Relaxed surfaces of AlCuO2 (R-3m)

Miller indices refer to the conventional cell with roughly a = 2.8 Å, c = 16.9 Å. A slab's termination, or an adsorbate's site, needn't be the most stable one. Unless it was free, the lattice is the bulk crystal's, which may come from another functional.

A (01-12) slab (4 Al, 4 Cu and 8 O atoms), relaxed in r2SCAN:
16
Lattice="2.8448 0 0 0 5.8814 0 0 0 22.2764" pbc="T T F"
O 0 0.507 7.109
Cu 0 2.293 7.605
Al 1.422 5.423 7.68
O 0 4.122 8.018
O 1.422 5.67 9.506
Al 0 4.494 9.945
Cu 1.422 1.582 9.982
O 1.422 3.37 10.455
O 0 4.953 11.821
Cu 0 0.859 12.294
Al 1.422 3.829 12.332
O 0 2.653 12.77
O 1.422 4.201 14.258
Al 0 2.9 14.596
Cu 1.422 0.149 14.671
O 1.422 1.934 15.167

A (01-12) slab with CO added as an adsorbate (8 Al, 1 C, 8 Cu and 17 O atoms), relaxed in r2SCAN with the first 18 atoms held:
34
Lattice="5.6897 0 0 0 5.8814 0 0 0 22.2764" pbc="T T F"
O 0 0.507 5.859
O 2.845 0.507 5.859
Cu 0 2.293 6.355
Cu 2.845 2.293 6.355
Al 1.422 5.423 6.43
Al 4.267 5.423 6.43
O 0 4.122 6.768
O 2.845 4.122 6.768
O 1.422 5.67 8.256
O 4.267 5.67 8.256
Cu 1.422 1.582 8.732
Cu 4.267 1.582 8.732
Al 0 4.494 8.695
Al 2.845 4.494 8.695
O 1.422 3.37 9.205
O 4.267 3.37 9.205
O 0 4.953 10.571
O 2.845 4.953 10.571
Cu 2.845 0.856 11.032
Cu 0 0.863 11.064
Al 1.418 3.824 11.083
Al 4.272 3.824 11.083
O 2.845 2.645 11.505
O 0 2.657 11.558
O 1.443 4.21 12.989
O 4.248 4.21 12.99
Al 2.846 2.894 13.319
Cu 1.44 0.152 13.411
Cu 4.251 0.152 13.412
Al 0 2.96 13.423
O 1.433 1.929 13.915
O 4.257 1.93 13.916
C 0.016 3.724 15.518
O 0.036 3.894 16.63

A (01-12) slab with CO added as an adsorbate (8 Al, 1 C, 8 Cu and 17 O atoms), relaxed in r2SCAN with the first 18 atoms held:
34
Lattice="5.6897 0 0 0 5.8814 0 0 0 22.2764" pbc="T T F"
O 0 0.507 5.859
O 2.845 0.507 5.859
Cu 0 2.293 6.355
Cu 2.845 2.293 6.355
Al 1.422 5.423 6.43
Al 4.267 5.423 6.43
O 0 4.122 6.768
O 2.845 4.122 6.768
O 1.422 5.67 8.256
O 4.267 5.67 8.256
Cu 1.422 1.582 8.732
Cu 4.267 1.582 8.732
Al 0 4.494 8.695
Al 2.845 4.494 8.695
O 1.422 3.37 9.205
O 4.267 3.37 9.205
O 0 4.953 10.571
O 2.845 4.953 10.571
Cu 0.022 0.865 10.987
Cu 2.824 0.866 10.983
Al 1.423 3.82 11.079
Al 4.267 3.838 11.097
O 0.005 2.639 11.502
O 2.842 2.638 11.502
O 1.424 4.165 13.015
O 4.265 4.159 12.997
Al 2.866 2.848 13.328
Al 5.674 2.855 13.327
Cu 1.422 0.095 13.447
O 1.423 1.883 13.891
O 4.271 1.866 13.889
Cu 4.509 5.827 14.18
C 4.976 5.415 15.879
O 5.345 5.332 16.953
